Relaxed point defects in Ge3Si5 (Pmma)

Each is one defect in a periodic cell, named by the atoms that it adds and removes. Nearby atoms may have rearranged, and its site needn't be the most stable one. Unless it was free, the lattice is the bulk crystal's, which may come from another functional.

One interstitial Ge atom (Ge49Si80, charge -2), loosely relaxed in r2SCAN+rVV10:
129
Lattice="7.7942 -7.796 0 -7.7942 -7.796 0 0 0 -22.0647" pbc="T T T"
Ge 0.984 -11.685 -21.364
Ge -2.951 -11.646 -21.418
Ge -6.811 -7.805 -21.363
Ge -2.916 -7.799 -21.357
Ge 4.845 -7.845 -21.419
Ge -2.917 -3.897 -21.355
Ge 0.967 -7.8 -21.336
Ge 0.97 -3.896 -21.339
Ge 4.706 -5.848 -20.084
Ge 0.914 -13.643 -19.933
Ge 0.993 -9.751 -19.892
Ge -2.897 -9.747 -19.904
Ge 4.896 -9.743 -19.904
Ge -2.983 -5.848 -19.92
Ge 0.933 -5.847 -19.888
Ge 0.996 -1.945 -19.895
Ge -1.184 -13.645 -18.609
Ge -1.03 -5.85 -18.452
Ge 2.899 -5.847 -18.453
Ge -4.844 -9.755 -18.443
Ge -0.95 -9.762 -18.424
Ge 2.95 -9.739 -18.443
Ge -4.928 -5.846 -18.397
Ge -0.948 -1.932 -18.427
Si -0.972 -3.904 -17.051
Si -0.987 -11.713 -16.98
Si 2.931 -11.649 -16.998
Si -4.864 -7.843 -17.001
Si -0.972 -7.791 -17.047
Si 2.941 -7.79 -17.049
Si 6.809 -7.781 -16.978
Si 2.938 -3.906 -17.046
Ge 0.586 -13.647 -16.697
Si -2.932 -11.7 -15.669
Si -2.905 -7.8 -15.69
Si 4.863 -7.792 -15.669
Si 0.984 -7.749 -15.716
Si -2.903 -3.895 -15.69
Si 0.981 -3.948 -15.715
Si 1.043 -11.479 -15.557
Si -6.747 -8.015 -15.556
Si -2.924 -9.743 -14.354
Si 4.869 -9.749 -14.354
Si -2.913 -5.848 -14.374
Si 0.982 -5.849 -14.366
Si 4.869 -5.848 -14.352
Si 0.961 -13.644 -14.297
Si 0.978 -9.576 -14.282
Si 0.978 -2.122 -14.28
Si -0.994 -13.644 -12.998
Si -4.856 -9.774 -12.988
Si -0.988 -9.721 -12.991
Si 2.937 -9.718 -12.989
Si -4.85 -5.849 -13.014
Si -0.973 -5.847 -13.024
Si 2.927 -5.848 -13.007
Si -0.989 -1.977 -12.991
Si -0.968 -11.684 -11.697
Si 2.919 -11.686 -11.707
Si -4.875 -7.806 -11.706
Si -0.986 -7.781 -11.683
Si 2.935 -7.775 -11.675
Si 6.826 -7.809 -11.698
Si -0.986 -3.915 -11.68
Si 2.937 -3.922 -11.675
Si 0.978 -11.693 -10.362
Si -6.816 -7.799 -10.363
Si -2.934 -7.793 -10.355
Si 0.973 -7.795 -10.356
Si 4.883 -7.792 -10.352
Si -2.936 -3.904 -10.354
Si 0.974 -3.9 -10.356
Si -2.911 -11.701 -10.35
Si 0.973 -13.644 -9.044
Si -2.922 -9.744 -9.036
Si 0.973 -9.747 -9.037
Si 4.872 -9.747 -9.036
Si -2.939 -5.849 -9.033
Si 0.975 -5.847 -9.033
Si 4.881 -5.849 -9.03
Si 0.973 -1.949 -9.037
Si -0.971 -13.643 -7.694
Si -4.871 -9.747 -7.694
Si -0.975 -9.746 -7.693
Si 2.923 -9.747 -7.694
Si -4.879 -5.846 -7.693
Si -0.981 -5.848 -7.7
Si 2.927 -5.847 -7.695
Si -0.975 -1.95 -7.693
Si -0.976 -11.699 -6.364
Si 2.92 -11.696 -6.36
Si -4.873 -7.795 -6.363
Si -0.979 -7.795 -6.364
Si 2.924 -7.795 -6.364
Si 6.818 -7.792 -6.365
Si -0.978 -3.902 -6.364
Si 2.923 -3.901 -6.362
Si -2.923 -11.698 -5.027
Si 0.969 -11.704 -5.035
Si -6.824 -7.787 -5.04
Si -2.926 -7.796 -5.023
Si 0.972 -7.793 -5.033
Si 4.872 -7.795 -5.027
Si -2.925 -3.9 -5.024
Si 0.971 -3.902 -5.029
Ge 0.958 -9.751 -3.659
Ge 0.957 -1.94 -3.66
Ge 0.979 -13.645 -3.637
Ge -2.928 -9.748 -3.639
Ge 4.866 -9.745 -3.639
Ge -2.923 -5.848 -3.627
Ge 0.975 -5.848 -3.635
Ge 4.873 -5.849 -3.631
Ge -0.968 -13.644 -2.18
Ge 2.899 -9.753 -2.211
Ge -4.895 -9.735 -2.212
Ge -0.975 -9.744 -2.189
Ge -4.871 -5.847 -2.171
Ge -0.97 -5.847 -2.174
Ge 2.922 -5.848 -2.178
Ge -0.976 -1.953 -2.189
Ge 2.886 -7.821 -0.762
Ge 2.889 -3.873 -0.765
Ge -0.965 -11.691 -0.745
Ge 2.93 -11.681 -0.742
Ge -4.866 -7.808 -0.742
Ge -0.971 -7.804 -0.736
Ge 6.83 -7.801 -0.746
Ge -0.972 -3.892 -0.734

One interstitial Ge atom (Ge49Si80, charge -1, atomic moments summing to 0.2 μB), loosely relaxed in r2SCAN+rVV10:
129
Lattice="7.7942 -7.796 0 -7.7942 -7.796 0 0 0 -22.0647" pbc="T T T"
Ge -2.945 -11.651 -21.412
Ge 0.991 -11.676 -21.373
Ge -6.804 -7.813 -21.373
Ge -2.913 -7.801 -21.359
Ge 4.851 -7.843 -21.413
Ge -2.913 -3.897 -21.357
Ge 0.97 -7.797 -21.342
Ge 0.973 -3.897 -21.342
Ge 4.7 -5.85 -20.068
Ge 0.939 -13.643 -19.96
Ge -2.899 -9.748 -19.91
Ge 0.995 -9.746 -19.902
Ge 4.896 -9.745 -19.909
Ge -2.973 -5.85 -19.927
Ge 0.937 -5.847 -19.895
Ge 0.996 -1.947 -19.902
Ge -1.154 -13.645 -18.644
Ge -4.844 -9.755 -18.454
Ge 2.949 -9.737 -18.455
Ge -1.022 -5.851 -18.462
Ge -0.95 -9.752 -18.44
Ge -4.917 -5.847 -18.414
Ge 2.891 -5.847 -18.447
Ge -0.949 -1.944 -18.44
Si -0.975 -7.789 -17.058
Si 2.933 -7.794 -17.055
Si -0.974 -3.909 -17.061
Si 2.931 -3.901 -17.053
Si -1.001 -11.702 -17.004
Si 2.93 -11.649 -17.017
Si -4.864 -7.842 -17.018
Si 6.792 -7.791 -17.003
Ge 0.57 -13.646 -16.733
Si -2.937 -11.698 -15.68
Si -2.908 -7.801 -15.7
Si 0.979 -7.753 -15.723
Si 4.857 -7.794 -15.68
Si -2.906 -3.895 -15.702
Si 0.977 -3.944 -15.721
Si 1.031 -11.492 -15.588
Si -6.761 -8.002 -15.587
Si -2.923 -9.743 -14.361
Si 4.87 -9.75 -14.362
Si -2.917 -5.847 -14.379
Si 0.975 -5.849 -14.371
Si 4.867 -5.848 -14.36
Si 0.946 -13.644 -14.309
Si 0.98 -9.589 -14.291
Si 0.981 -2.108 -14.289
Si -1.001 -13.644 -13.001
Si -4.852 -9.768 -12.994
Si -0.987 -9.726 -12.998
Si 2.941 -9.723 -12.995
Si -4.858 -5.848 -13.022
Si -0.977 -5.847 -13.028
Si 2.922 -5.848 -13.015
Si -0.988 -1.972 -12.998
Si -0.972 -11.688 -11.69
Si 2.919 -11.689 -11.699
Si -4.875 -7.803 -11.698
Si -0.988 -7.782 -11.681
Si 2.932 -7.781 -11.674
Si 6.822 -7.806 -11.691
Si -0.988 -3.914 -11.679
Si 2.934 -3.915 -11.674
Si 0.976 -11.694 -10.357
Si -6.818 -7.798 -10.358
Si 0.97 -7.794 -10.354
Si 0.972 -3.901 -10.354
Si -2.914 -11.7 -10.345
Si -2.934 -7.793 -10.35
Si 4.879 -7.793 -10.347
Si -2.935 -3.903 -10.349
Si 0.974 -13.644 -9.03
Si -2.924 -9.745 -9.024
Si 0.972 -9.746 -9.027
Si 4.87 -9.746 -9.024
Si -2.936 -5.849 -9.021
Si 0.972 -5.847 -9.023
Si 4.88 -5.849 -9.017
Si 0.972 -1.95 -9.026
Si -0.97 -13.644 -7.683
Si -4.873 -9.747 -7.684
Si -0.975 -9.746 -7.683
Si 2.921 -9.746 -7.684
Si -4.877 -5.847 -7.681
Si -0.981 -5.849 -7.688
Si 2.924 -5.848 -7.685
Si -0.975 -1.95 -7.682
Si -0.974 -11.698 -6.351
Si 6.819 -7.793 -6.352
Si -0.977 -3.902 -6.35
Si 2.92 -11.695 -6.347
Si -4.873 -7.796 -6.349
Si -0.979 -7.795 -6.35
Si 2.924 -7.796 -6.35
Si 2.922 -3.9 -6.348
Si -2.921 -11.697 -5.017
Si 0.971 -11.702 -5.022
Si -6.823 -7.79 -5.026
Si -2.925 -7.796 -5.013
Si 0.972 -7.794 -5.02
Si 4.872 -7.794 -5.016
Si -2.924 -3.901 -5.013
Si 0.971 -3.901 -5.017
Ge 0.983 -13.645 -3.628
Ge 0.96 -9.751 -3.646
Ge -2.925 -9.748 -3.63
Ge 4.87 -9.744 -3.631
Ge -2.921 -5.848 -3.62
Ge 0.975 -5.848 -3.626
Ge 4.873 -5.847 -3.624
Ge 0.96 -1.942 -3.647
Ge -0.967 -13.643 -2.18
Ge 2.905 -9.75 -2.206
Ge -4.89 -9.737 -2.206
Ge -0.974 -9.745 -2.181
Ge -4.867 -5.846 -2.167
Ge -0.97 -5.848 -2.171
Ge 2.923 -5.847 -2.175
Ge -0.975 -1.953 -2.182
Ge 2.893 -7.815 -0.76
Ge 2.894 -3.877 -0.761
Ge -0.964 -11.694 -0.743
Ge 2.937 -11.678 -0.744
Ge -4.859 -7.809 -0.744
Ge -0.969 -7.803 -0.735
Ge 6.831 -7.798 -0.746
Ge -0.969 -3.894 -0.733

One interstitial Si atom (Ge48Si81, charge +2), loosely relaxed in r2SCAN+rVV10:
129
Lattice="7.7942 -7.796 0 -7.7942 -7.796 0 0 0 -22.0647" pbc="T T T"
Ge 4.719 -7.796 -21.487
Ge -2.912 -11.662 -21.387
Ge 0.996 -11.67 -21.387
Si -6.707 -7.797 -21.408
Ge -2.912 -3.931 -21.388
Ge 0.996 -3.923 -21.388
Ge -2.909 -7.796 -21.348
Ge 0.948 -7.795 -21.332
Ge 6.772 -7.798 -19.994
Ge 1.059 -13.613 -19.936
Ge 0.991 -9.752 -19.909
Ge 4.826 -9.804 -19.913
Ge -2.905 -9.743 -19.91
Ge -2.906 -5.849 -19.91
Ge 0.99 -5.839 -19.907
Ge 4.827 -5.789 -19.912
Ge 1.059 -1.981 -19.935
Ge -0.955 -9.723 -18.459
Ge -0.957 -5.87 -18.459
Ge -0.935 -13.532 -18.396
Ge -4.827 -9.745 -18.431
Ge 2.911 -9.744 -18.426
Ge -4.827 -5.847 -18.431
Ge 2.911 -5.848 -18.426
Ge -0.936 -2.061 -18.395
Si -4.837 -7.796 -17.052
Si -0.953 -7.796 -17.062
Si 2.943 -11.695 -17.048
Si -0.956 -11.596 -16.994
Si 2.935 -7.796 -17.049
Si 6.845 -7.796 -17.038
Si -0.956 -3.997 -16.993
Si 2.943 -3.897 -17.048
Si -2.917 -11.685 -15.696
Si 1.008 -11.685 -15.699
Si -6.781 -7.796 -15.717
Si -2.893 -7.796 -15.716
Si 0.989 -7.796 -15.718
Si 4.881 -7.795 -15.717
Si -2.917 -3.907 -15.695
Si 1.008 -3.907 -15.699
Si 0.992 -13.643 -14.378
Si -2.906 -9.735 -14.366
Si 0.998 -9.735 -14.369
Si 4.897 -9.744 -14.376
Si -2.905 -5.857 -14.366
Si 0.998 -5.857 -14.369
Si 4.898 -5.848 -14.375
Si 0.991 -1.949 -14.378
Si -0.951 -13.643 -13.035
Si -4.856 -9.74 -13.035
Si -0.953 -9.742 -13.034
Si 2.947 -9.738 -13.037
Si -4.856 -5.852 -13.036
Si 2.947 -5.855 -13.037
Si -0.953 -5.85 -13.034
Si -0.952 -1.949 -13.035
Si -0.955 -11.692 -11.703
Si 2.944 -11.692 -11.71
Si -4.858 -7.796 -11.698
Si -0.955 -7.796 -11.697
Si 2.945 -7.796 -11.697
Si 6.843 -7.796 -11.7
Si -0.954 -3.9 -11.702
Si 2.944 -3.9 -11.71
Si -2.906 -11.694 -10.369
Si 0.995 -11.693 -10.371
Si -6.8 -7.796 -10.358
Si -2.909 -7.796 -10.366
Si 0.994 -7.796 -10.363
Si 4.891 -7.796 -10.366
Si -2.906 -3.898 -10.37
Si 0.996 -3.899 -10.37
Si 0.991 -13.638 -9.03
Si -2.909 -9.745 -9.035
Si 0.99 -9.747 -9.032
Si 4.883 -9.745 -9.035
Si -2.91 -5.846 -9.036
Si 0.99 -5.845 -9.032
Si 4.884 -5.847 -9.035
Si 0.992 -1.954 -9.03
Si -0.963 -13.646 -7.701
Si -4.854 -9.744 -7.692
Si -0.962 -9.744 -7.7
Si 2.937 -9.744 -7.693
Si -4.854 -5.847 -7.692
Si -0.963 -5.847 -7.7
Si 2.938 -5.847 -7.693
Si -0.963 -1.946 -7.701
Si -0.968 -11.697 -6.372
Si 2.937 -11.692 -6.356
Si -4.855 -7.795 -6.355
Si -0.965 -7.796 -6.364
Si 2.935 -7.795 -6.356
Si 6.83 -7.796 -6.362
Si -0.968 -3.895 -6.371
Si 2.937 -3.899 -6.356
Si -2.905 -11.694 -5.025
Si 0.975 -11.697 -5.042
Si -6.81 -7.796 -5.031
Si -2.907 -7.795 -5.023
Si 0.981 -7.796 -5.032
Si 4.885 -7.795 -5.026
Si -2.905 -3.897 -5.024
Si 0.975 -3.894 -5.042
Ge 0.989 -13.642 -3.653
Ge 0.961 -9.753 -3.662
Ge 0.962 -5.839 -3.663
Ge 0.989 -1.949 -3.653
Ge -2.903 -9.746 -3.643
Ge 4.885 -9.74 -3.64
Ge 4.886 -5.851 -3.64
Ge -2.903 -5.845 -3.642
Ge -0.954 -13.612 -2.201
Ge -4.858 -9.754 -2.211
Ge 2.914 -9.774 -2.235
Ge -0.964 -9.736 -2.189
Ge -0.963 -5.856 -2.189
Ge -4.858 -5.837 -2.211
Ge 2.914 -5.819 -2.234
Ge -0.954 -1.979 -2.201
Ge 2.776 -7.797 -0.861
Ge 2.938 -11.694 -0.764
Ge -4.818 -7.796 -0.79
Ge 6.874 -7.795 -0.789
Ge -0.959 -3.912 -0.751
Ge 2.938 -3.897 -0.764
Ge -0.958 -11.679 -0.75
Ge -0.977 -7.796 -0.741

One interstitial Si atom (Ge48Si81, charge -2), loosely relaxed in r2SCAN+rVV10:
129
Lattice="7.7942 -7.796 0 -7.7942 -7.796 0 0 0 -22.0647" pbc="T T T"
Ge 0.982 -11.681 -21.354
Ge -2.94 -11.628 -21.398
Ge -6.813 -7.765 -21.353
Ge -2.902 -7.766 -21.372
Ge 4.878 -7.754 -21.362
Ge 0.985 -3.875 -21.353
Ge -2.883 -3.808 -21.389
Ge 0.986 -7.78 -21.345
Ge -2.844 -5.771 -20.002
Ge 4.877 -5.774 -19.978
Ge 1.001 -13.619 -19.899
Ge -2.913 -9.71 -19.915
Ge 0.988 -9.734 -19.906
Ge 4.893 -9.685 -19.885
Ge 0.993 -5.824 -19.905
Ge 0.986 -1.922 -19.911
Ge -0.998 -13.632 -18.482
Ge -4.862 -9.747 -18.455
Ge -0.967 -9.74 -18.456
Ge -4.754 -5.807 -18.546
Ge -0.963 -5.828 -18.459
Ge 2.953 -5.835 -18.485
Ge 2.93 -9.724 -18.437
Ge -0.938 -1.93 -18.429
Si -0.96 -11.684 -17.068
Si 2.937 -11.702 -17.073
Si -4.728 -7.758 -17.144
Si -0.969 -7.786 -17.073
Si 2.895 -7.758 -17.071
Si -0.959 -3.885 -17.052
Si 2.943 -3.907 -17.072
Si 6.792 -7.781 -17.043
Si -6.655 -6.696 -16.523
Si -2.909 -11.686 -15.732
Si 0.984 -11.646 -15.723
Si -2.889 -7.805 -15.705
Si 0.963 -7.762 -15.732
Si 4.845 -7.793 -15.731
Si -2.915 -3.889 -15.724
Si 0.997 -3.941 -15.73
Si -0.076 -0.237 -14.825
Si 0.998 -13.567 -14.355
Si -2.894 -9.756 -14.38
Si 0.978 -9.69 -14.413
Si 4.906 -9.747 -14.38
Si 0.985 -5.853 -14.386
Si -2.905 -5.845 -14.392
Si 4.873 -5.841 -14.404
Si 1.015 -2.137 -14.264
Si -0.97 -13.676 -13.056
Si 2.927 -9.755 -13.063
Si -4.82 -9.794 -13.003
Si -0.95 -9.751 -13.042
Si -4.845 -5.88 -13.045
Si -0.968 -5.864 -13.034
Si 2.938 -5.861 -13.049
Si -0.978 -2.051 -12.979
Si -0.992 -11.692 -11.716
Si 2.914 -11.713 -11.727
Si -4.864 -7.821 -11.71
Si -0.964 -7.814 -11.716
Si 2.941 -7.812 -11.718
Si 6.842 -7.844 -11.738
Si 2.947 -3.941 -11.681
Si -1.01 -3.966 -11.648
Si 0.965 -11.706 -10.387
Si -6.818 -7.813 -10.38
Si -2.914 -7.814 -10.372
Si 0.988 -7.81 -10.379
Si 4.896 -7.811 -10.38
Si 0.978 -3.92 -10.363
Si -2.912 -11.706 -10.345
Si -2.957 -3.932 -10.346
Si 0.98 -13.655 -9.049
Si -2.92 -9.757 -9.024
Si 0.981 -9.76 -9.044
Si 4.874 -9.757 -9.038
Si -2.937 -5.873 -9.024
Si 0.987 -5.865 -9.033
Si 4.887 -5.863 -9.036
Si 0.979 -1.96 -9.039
Si -0.965 -13.649 -7.696
Si -0.965 -9.752 -7.694
Si 2.927 -9.75 -7.693
Si -4.871 -9.749 -7.686
Si -4.876 -5.861 -7.687
Si -0.972 -5.853 -7.698
Si 2.937 -5.854 -7.697
Si -0.969 -1.956 -7.696
Si -0.965 -11.7 -6.354
Si 2.929 -11.701 -6.355
Si -0.969 -7.798 -6.358
Si 2.934 -7.797 -6.356
Si 6.826 -7.795 -6.359
Si -0.967 -3.903 -6.357
Si 2.931 -3.905 -6.355
Si -4.874 -7.799 -6.348
Si -2.915 -11.691 -5.019
Si 0.983 -11.693 -5.019
Si -6.819 -7.782 -5.026
Si -2.918 -7.795 -5.019
Si 0.982 -7.788 -5.026
Si 4.879 -7.794 -5.019
Si -2.915 -3.896 -5.018
Si 0.981 -3.896 -5.021
Ge 0.98 -1.93 -3.654
Ge 0.983 -13.635 -3.624
Ge -2.914 -9.739 -3.628
Ge 0.986 -9.736 -3.643
Ge 4.882 -9.74 -3.627
Ge -2.911 -5.843 -3.627
Ge 0.985 -5.842 -3.628
Ge 4.883 -5.842 -3.627
Ge -0.965 -13.624 -2.173
Ge -4.879 -9.719 -2.197
Ge -0.956 -9.733 -2.189
Ge 2.926 -9.729 -2.184
Ge -4.859 -5.829 -2.173
Ge -0.963 -5.831 -2.175
Ge 2.932 -5.834 -2.175
Ge -0.95 -1.923 -2.196
Ge -0.944 -3.859 -0.759
Ge 2.914 -3.862 -0.761
Ge -0.965 -11.669 -0.739
Ge 2.934 -11.669 -0.734
Ge -4.865 -7.779 -0.737
Ge -0.952 -7.788 -0.742
Ge 2.93 -7.785 -0.735
Ge 6.832 -7.779 -0.738

One interstitial Si atom (Ge48Si81, charge -1, atomic moments summing to 0.3 μB), loosely relaxed in r2SCAN+rVV10:
129
Lattice="7.7942 -7.796 0 -7.7942 -7.796 0 0 0 -22.0647" pbc="T T T"
Ge 0.99 -11.676 -21.362
Ge -2.926 -11.643 -21.39
Ge -6.805 -7.77 -21.36
Ge -2.897 -7.774 -21.374
Ge 4.885 -7.763 -21.362
Ge 0.992 -3.885 -21.357
Ge -2.879 -3.82 -21.393
Ge 0.99 -7.783 -21.348
Ge -2.832 -5.781 -20.006
Ge 4.883 -5.791 -19.964
Ge 1.019 -13.619 -19.913
Ge -2.909 -9.717 -19.917
Ge 0.99 -9.734 -19.908
Ge 4.892 -9.698 -19.895
Ge 1.006 -5.831 -19.905
Ge 0.992 -1.929 -19.922
Ge -4.741 -5.805 -18.554
Ge -0.971 -13.611 -18.492
Ge -4.86 -9.753 -18.466
Ge -0.965 -9.734 -18.459
Ge -0.951 -5.835 -18.467
Ge 2.96 -5.844 -18.473
Ge 2.935 -9.725 -18.447
Ge -0.936 -1.948 -18.449
Si -4.733 -7.763 -17.162
Si -0.962 -11.678 -17.068
Si 2.944 -11.697 -17.084
Si -0.964 -7.783 -17.075
Si 2.912 -7.774 -17.064
Si 6.77 -7.78 -17.091
Si -0.961 -3.897 -17.064
Si 2.941 -3.904 -17.075
Si -6.683 -6.71 -16.532
Si -2.912 -11.682 -15.733
Si 0.992 -11.645 -15.736
Si -2.891 -7.799 -15.715
Si 0.969 -7.762 -15.732
Si 4.863 -7.799 -15.712
Si -2.914 -3.889 -15.731
Si 0.991 -3.941 -15.739
Si -0.094 -0.193 -14.829
Si 4.888 -9.756 -14.371
Si -2.904 -9.748 -14.384
Si 0.979 -9.692 -14.411
Si -2.907 -5.844 -14.396
Si 0.978 -5.849 -14.384
Si 4.872 -5.836 -14.396
Si 0.981 -13.541 -14.345
Si 0.989 -2.131 -14.278
Si 2.919 -9.752 -13.055
Si -0.981 -13.668 -13.042
Si -4.836 -9.778 -13.019
Si -0.958 -9.749 -13.046
Si -4.848 -5.873 -13.048
Si -0.972 -5.865 -13.035
Si 2.931 -5.853 -13.047
Si -0.99 -2.049 -12.973
Si -0.993 -11.687 -11.708
Si 2.909 -11.708 -11.72
Si -4.87 -7.816 -11.708
Si -0.969 -7.812 -11.713
Si 2.937 -7.808 -11.712
Si 6.83 -7.837 -11.723
Si 2.935 -3.923 -11.688
Si -1.014 -3.97 -11.643
Si 0.963 -11.702 -10.38
Si -6.822 -7.807 -10.372
Si -2.919 -7.81 -10.37
Si 0.983 -7.805 -10.375
Si 4.886 -7.809 -10.369
Si 0.974 -3.918 -10.36
Si -2.921 -11.698 -10.347
Si -2.961 -3.933 -10.34
Si 0.975 -13.649 -9.04
Si -2.925 -9.751 -9.021
Si 0.982 -9.755 -9.038
Si 4.869 -9.758 -9.031
Si -2.938 -5.873 -9.015
Si 0.985 -5.862 -9.027
Si 4.882 -5.858 -9.032
Si 0.978 -1.96 -9.035
Si -0.968 -13.647 -7.692
Si -4.873 -9.745 -7.684
Si -0.967 -9.749 -7.693
Si 2.925 -9.749 -7.687
Si -4.879 -5.86 -7.682
Si -0.972 -5.854 -7.694
Si 2.934 -5.855 -7.69
Si -0.97 -1.955 -7.694
Si -0.964 -11.698 -6.352
Si 2.929 -11.7 -6.351
Si -0.969 -7.798 -6.353
Si 6.826 -7.796 -6.355
Si -0.966 -3.903 -6.355
Si 2.931 -3.902 -6.353
Si -4.872 -7.799 -6.341
Si 2.933 -7.798 -6.349
Si -2.914 -11.693 -5.017
Si 0.983 -11.694 -5.016
Si -6.817 -7.784 -5.018
Si -2.916 -7.794 -5.014
Si 0.982 -7.789 -5.02
Si 4.88 -7.794 -5.015
Si -2.913 -3.896 -5.017
Si 0.983 -3.898 -5.019
Ge 0.985 -13.635 -3.621
Ge -2.908 -9.742 -3.628
Ge 0.989 -9.738 -3.64
Ge 4.887 -9.741 -3.628
Ge -2.91 -5.842 -3.626
Ge 0.986 -5.843 -3.626
Ge 4.883 -5.843 -3.626
Ge 0.985 -1.936 -3.649
Ge -0.964 -13.629 -2.175
Ge -4.869 -9.725 -2.197
Ge -0.952 -9.735 -2.188
Ge 2.933 -9.729 -2.187
Ge -4.857 -5.832 -2.174
Ge -0.961 -5.836 -2.176
Ge 2.934 -5.838 -2.176
Ge -0.947 -1.927 -2.195
Ge -0.939 -3.866 -0.761
Ge 2.924 -3.87 -0.759
Ge -0.96 -11.675 -0.742
Ge 2.941 -11.669 -0.74
Ge -4.857 -7.785 -0.741
Ge -0.949 -7.791 -0.744
Ge 2.935 -7.788 -0.736
Ge 6.835 -7.783 -0.739
